Relaxed structures: amorphous Fe48Co26Al14Zr12

A learned potential made each cell by melting and quenching, and DFT then relaxed it at 0 K.

A cell of the glass, with its volume free (14 Al, 26 Co, 48 Fe and 12 Zr atoms), relaxed in r2SCAN:
100
Lattice="10.9861 0 0 0 10.9861 0 0 0 10.9861" pbc="T T T"
Fe 9.714 9.036 0.046
Zr 8.493 0.38 0.099
Co 5.757 10.49 0.254
Al 2.662 7.015 0.642
Fe 6.44 1.928 0.677
Fe 5.165 8.165 0.663
Al 1.098 9.206 0.849
Fe 0.019 0.559 1.045
Zr 3.989 3.064 1.01
Al 8.61 6.876 1.026
Fe 4.761 5.673 1.111
Co 9.82 4.617 1.346
Co 7.64 9.062 1.39
Co 3.427 9.482 1.536
Zr 7.268 4.284 1.614
Zr 0.828 3.148 2.049
Co 0.404 6.091 2.045
Fe 4.66 0.531 2.156
Fe 2.208 0.717 2.216
Co 9.039 2.131 2.165
Fe 7.086 0.252 2.442
Fe 2.639 5.229 2.404
Fe 10.294 8.221 2.357
Fe 6.465 6.821 2.499
Fe 9.355 10.436 2.589
Fe 5.664 9.283 2.713
Co 4.209 7.193 3.029
Fe 6.149 2.304 3.19
Co 5.097 4.492 3.235
Co 0.859 9.838 3.202
Fe 10.952 1.061 3.494
Al 1.804 7.436 3.481
Al 8.914 5.874 3.568
Fe 8.051 8.314 3.619
Fe 3.569 2.246 3.784
Al 3.388 9.725 3.879
Fe 9.918 3.42 4.224
Fe 0.444 5.278 4.28
Fe 8.761 1.367 4.426
Fe 1.37 2.766 4.457
Fe 5.195 0.483 4.612
Co 10.53 7.575 4.614
Fe 7.491 10.382 4.631
Fe 7.539 3.696 4.702
Fe 5.657 8.783 4.914
Fe 1.823 0.36 5.046
Zr 3.137 4.866 5.008
Fe 10.121 10.046 4.952
Zr 6.121 6.02 5.184
Co 5.235 3.091 5.34
Fe 3.55 7.617 5.408
Fe 1.431 8.971 5.413
Co 6.996 1.554 5.917
Fe 10.897 1.607 6.002
Co 0.551 3.994 6.344
Fe 1.327 6.495 6.3
Fe 3.876 10.287 6.273
Al 2.888 2.28 6.408
Zr 9.292 5.392 6.429
Zr 8.179 8.34 6.391
Fe 8.896 0.153 6.709
Co 9.002 2.686 6.727
Fe 6.28 10.311 6.719
Co 10.763 8.152 7.005
Fe 5.059 1.322 7.237
Co 7.006 3.73 7.175
Al 5.358 8.121 7.268
Al 0.465 10.543 7.276
Fe 3.775 6.204 7.451
Al 4.694 3.895 7.603
Zr 2.608 8.684 7.755
Co 2.227 4.453 7.891
Co 1.174 1.928 8.09
Al 6.633 5.992 8.149
Co 2.987 0.467 8.342
Co 0.138 5.853 8.349
Co 10.51 3.475 8.505
Al 7.279 0.169 8.621
Fe 9.379 7.374 8.724
Fe 10.036 1.119 8.823
Co 9.473 9.781 8.752
Fe 4.907 10.113 8.942
Al 7.923 2.567 9.169
Co 2.13 6.666 9.206
Co 3.315 2.738 9.288
Fe 0.519 8.439 9.31
Fe 5.41 1.633 9.55
Fe 4.552 7.304 9.536
Zr 7.186 8.528 9.708
Fe 3.881 5.033 9.833
Zr 8.865 5.077 9.833
Fe 0.923 10.719 9.798
Fe 6.005 4.006 9.911
Fe 3.036 9.106 10.236
Zr 1.219 4.534 10.453
Co 1.323 1.922 10.551
Co 6.501 6.199 10.73
Al 3.374 0.507 10.807
Fe 9.988 2.733 10.882
Fe 10.901 6.884 10.894

A cell of the glass, with its volume free (14 Al, 26 Co, 48 Fe and 12 Zr atoms), relaxed in r2SCAN:
100
Lattice="11.0011 0 0 0 11.0011 0 0 0 11.0011" pbc="T T T"
Fe 7.909 5.952 0.217
Fe 1.985 4.92 0.291
Fe 0.335 7.014 0.37
Fe 7.753 0.998 0.541
Fe 6.866 8.143 0.744
Fe 5.936 4.536 0.922
Co 1.925 9.05 1.012
Fe 10.696 9.516 1.19
Fe 4.321 8.398 1.296
Zr 1.219 2.525 1.42
Co 3.947 5.636 1.477
Fe 6.087 10.362 1.509
Fe 3.908 3.154 1.615
Fe 8.403 9.838 1.559
Zr 3.58 0.27 1.806
Al 9.904 0.894 1.921
Fe 9.524 3.411 1.866
Co 2.081 6.783 2.019
Al 0.236 5.19 2.197
Zr 9.076 7.13 2.31
Zr 6.477 2.256 2.505
Fe 7.677 4.745 2.54
Al 5.998 6.727 2.511
Fe 1.138 10.846 2.845
Fe 0.367 8.087 2.89
Fe 2.566 4.38 3.167
Fe 2.569 8.786 3.264
Co 7.876 0.271 3.377
Fe 5.131 4.602 3.453
Co 4.789 8.909 3.552
Co 3.682 6.614 3.723
Co 5.635 0.036 3.782
Co 2.14 1.825 3.758
Fe 0.221 3.221 3.797
Al 7.258 8.894 3.752
Al 9.927 10.013 3.785
Fe 4.285 2.313 4.15
Fe 9.49 4.872 4.184
Al 8.863 2.31 4.311
Fe 7.592 6.34 4.611
Co 6.983 4.021 4.711
Zr 1.063 6.292 4.717
Al 3.242 10.846 4.832
Co 9.581 7.906 4.896
Co 0.988 9.213 4.963
Fe 5.437 7.117 5.085
Fe 0.582 0.928 5.304
Al 2.024 3.599 5.574
Co 8.163 10.495 5.624
Co 5.662 9.581 5.677
Zr 6.296 1.373 5.846
Fe 3.169 8.37 5.76
Co 10.354 3.474 5.94
Zr 4.883 4.271 6.31
Fe 7.574 8.275 6.318
Co 3.244 1.757 6.554
Al 10.32 9.758 6.557
Fe 9.385 1.277 6.669
Zr 9.339 6.153 6.682
Fe 2.88 6.061 6.779
Al 7.848 3.582 6.934
Co 6.704 5.851 6.945
Fe 1.717 10.297 6.941
Fe 0.878 7.604 7.099
Co 0.889 2.188 7.276
Fe 5.157 7.881 7.303
Al 0.615 4.78 7.549
Zr 4.271 10.613 7.705
Co 6.668 9.897 7.896
Fe 2.918 3.759 8.151
Fe 2.944 8.193 8.267
Co 4.788 2.275 8.371
Fe 8.892 9.435 8.442
Co 9.852 3.075 8.459
Co 10.651 0.661 8.591
Co 4.386 6.147 8.66
Fe 2.121 0.834 8.776
Zr 7.656 1.312 8.814
Co 8.584 4.9 8.899
Zr 7.263 7.268 8.994
Fe 6.209 4.503 9.117
Co 1.644 6.136 9.184
Fe 10.229 6.603 9.183
Zr 0.605 9.109 9.417
Al 1.059 3.025 9.637
Fe 4.987 8.683 9.744
Co 4.015 4.364 10.229
Fe 7.213 9.879 10.209
Co 3.066 10.036 10.218
Fe 5.18 0.145 10.335
Fe 3.237 1.967 10.477
Fe 9.534 10.718 10.46
Fe 9.955 2.044 10.629
Fe 2.933 7.28 10.633
Al 5.644 2.451 10.7
Fe 9.174 8.243 10.705
Fe 10.39 4.656 10.812
Fe 5.385 6.508 10.81
Al 8.009 3.509 10.881
Fe 0.999 0.336 10.962

A cell of the glass, with its volume free (14 Al, 26 Co, 48 Fe and 12 Zr atoms), relaxed in r2SCAN:
100
Lattice="10.992 0 0 0 10.992 0 0 0 10.992" pbc="T T T"
Fe 6.456 2.868 0.014
Fe 4.121 3.844 0.191
Fe 2.097 2.509 0.515
Fe 4.027 6.217 0.528
Co 8.138 4.207 0.894
Fe 0.46 9.434 1.023
Zr 3.036 10.851 0.958
Co 3.894 8.43 1.149
Fe 8.485 8.799 1.069
Co 9.567 0.307 1.198
Al 10.45 2.72 1.206
Co 5.754 1.065 1.578
Fe 5.942 9.532 1.737
Fe 0.168 5.171 1.811
Fe 8.868 6.215 1.785
Co 6.295 7.04 1.752
Co 1.799 6.824 1.877
Al 5.735 4.553 2.09
Fe 2.764 4.499 2.152
Co 0.953 0.602 2.306
Fe 7.769 2.371 2.264
Fe 10.649 7.657 2.491
Al 7.846 10.806 2.738
Fe 3.879 6.504 2.812
Zr 3.988 2.256 2.925
Fe 1.154 2.861 3.008
Fe 10.202 9.881 3.163
Fe 9.867 3.752 3.326
Fe 9.956 1.307 3.351
Fe 4.309 10.631 3.397
Co 7.855 4.876 3.486
Zr 1.981 8.919 3.455
Fe 5.058 8.409 3.596
Zr 7.922 8.147 3.808
Fe 6.219 1.045 4.021
Fe 5.986 6.126 4.072
Al 9.771 6.096 4.174
Co 2.224 0.656 4.279
Zr 1.41 5.563 4.305
Fe 4.023 4.584 4.372
Co 8.344 2.345 4.737
Al 6.25 3.496 4.662
Fe 2.357 2.99 5.04
Co 6.293 9.976 5.017
Al 3.78 6.965 5.13
Fe 10.599 8.284 5.066
Co 0.157 1.808 5.283
Fe 3.877 9.401 5.531
Zr 8.996 10.646 5.569
Fe 4.256 0.771 5.66
Fe 9.632 4.115 5.675
Fe 0.91 10.393 5.801
Fe 6.038 7.767 5.889
Al 7.921 5.998 6.033
Co 1.752 8.052 6.053
Co 5.426 5.358 6.282
Fe 6.716 1.313 6.358
Co 4.646 2.989 6.487
Fe 10.868 6.246 6.612
Co 0.61 3.661 6.879
Co 8.194 8.345 6.861
Al 2.071 1.614 7.04
Zr 2.865 5.058 6.977
Al 9.27 2.026 7.083
Fe 7.248 3.77 7.102
Co 4.063 7.639 7.353
Al 2.796 9.925 7.746
Zr 5.898 9.853 7.684
Zr 10.634 8.863 7.859
Fe 4.425 1.198 8.07
Fe 9.647 4.236 8.097
Co 0.017 0.494 8.205
Fe 1.902 7.426 8.241
Fe 8.513 10.866 8.237
Zr 6.268 6.588 8.448
Fe 9.193 6.465 8.527
Fe 6.684 1.851 8.668
Fe 5.224 3.878 8.762
Fe 0.781 5.454 8.828
Fe 2.883 3.278 9.055
Fe 0.555 2.831 9.218
Co 3.544 5.672 9.337
Fe 8.136 8.595 9.329
Fe 2.372 0.901 9.403
Co 7.696 4.39 9.356
Fe 3.976 8.115 9.616
Fe 1.526 9.551 9.861
Co 4.426 10.372 9.866
Zr 8.992 2.071 9.968
Fe 9.804 10.102 10.19
Fe 4.48 1.686 10.443
Al 10.007 4.863 10.493
Al 1.873 7.219 10.624
Co 5.992 5.322 10.741
Co 7.965 6.573 10.668
Al 10.261 7.577 10.704
Co 6.067 8.214 10.688
Zr 7.011 10.845 10.653
Al 0.475 0.724 10.804
Co 1.689 4.759 10.941

A cell of the glass, with its volume free (14 Al, 26 Co, 48 Fe and 12 Zr atoms), relaxed in r2SCAN:
100
Lattice="10.9993 0 0 0 10.9993 0 0 0 10.9993" pbc="T T T"
Co 4.218 4.461 0.041
Al 10.195 6.233 0.25
Fe 3.676 9.245 0.345
Fe 5.066 2.299 0.38
Fe 7.905 10.789 0.444
Co 6.592 4.282 0.642
Co 10.202 10.329 0.618
Fe 8.718 8.386 0.726
Fe 3.065 0.681 0.82
Co 7.597 6.337 0.896
Fe 5.49 10.972 0.98
Co 0.692 1.143 1.234
Fe 0.198 3.364 1.172
Fe 5.109 6.414 1.164
Al 1.49 9.716 1.454
Fe 2.758 3.007 1.553
Co 2.611 7.576 1.663
Fe 9.197 1.312 1.957
Al 0.809 5.855 2.112
Fe 6.958 2.456 2.203
Co 10.825 8.102 2.174
Zr 6.395 8.649 2.198
Fe 5.073 3.875 2.391
Fe 3.188 5.34 2.398
Zr 9.052 4.411 2.487
Co 4.573 1.486 2.688
Fe 9.005 9.703 2.651
Fe 3.952 10.134 2.688
Fe 6.421 5.765 2.966
Co 0.045 10.694 3.118
Al 2.074 1.081 3.246
Al 6.774 0.285 3.307
Co 1.167 3.83 3.262
Al 8.627 7.226 3.254
Al 4.136 7.492 3.49
Al 10.682 2.113 3.829
Fe 2.02 9.476 3.945
Co 3.393 3.139 3.958
Co 1.774 6.995 4.059
Co 10.541 6.113 4.196
Fe 8.241 2.37 4.278
Fe 7.541 9.224 4.518
Fe 4.61 5.102 4.558
Al 9.21 0.054 4.741
Fe 5.847 2.768 4.714
Fe 5.239 9.528 4.669
Fe 7.52 4.838 4.901
Fe 1.988 4.856 5.1
Zr 10.735 8.61 5.139
Zr 3.948 0.672 5.271
Fe 0.715 0.339 5.507
Zr 6.144 7.172 5.532
Co 1.621 2.497 5.581
Co 8.807 6.777 5.701
Fe 6.981 0.625 5.817
Zr 10.187 4.29 5.879
Zr 3.037 8.194 6.104
Co 9.815 1.795 6.19
Fe 3.865 3.363 6.389
Co 0.815 6.43 6.508
Al 7.597 3.034 6.612
Fe 3.567 5.788 6.575
Al 8.226 9.453 6.746
Co 5.814 4.676 6.911
Fe 2.048 10.232 7.084
Fe 5.516 1.797 7.391
Zr 5.482 9.927 7.4
Fe 10.5 10.235 7.641
Al 2.738 1.431 7.746
Fe 8.071 5.361 7.717
Fe 9.599 7.7 7.673
Zr 1.586 4.06 7.888
Co 7.136 7.529 7.882
Co 0.284 1.584 8.033
Fe 0.894 8.334 8.028
Co 4.857 7.088 8.088
Zr 8.494 0.982 8.257
Co 9.399 3.458 8.325
Co 2.33 6.523 8.483
Fe 4.148 4.796 8.75
Fe 10.655 5.934 8.772
Al 3.258 8.799 8.902
Fe 6.563 3.401 9.073
Co 4.219 2.539 9.219
Fe 8.427 9.5 9.253
Co 6.223 5.779 9.648
Fe 3.944 0.123 9.662
Al 6.229 0.728 9.717
Fe 8.404 6.989 9.729
Zr 1.261 10.686 9.743
Co 10.922 3.827 9.963
Fe 10.406 8.537 9.966
Fe 2.009 2.478 10.23
Fe 8.543 4.595 10.229
Zr 6.04 8.583 10.176
Fe 3.784 6.791 10.344
Fe 10.268 1.546 10.4
Fe 1.481 7.6 10.606
Fe 1.848 5.101 10.677
Fe 7.975 2.301 10.922
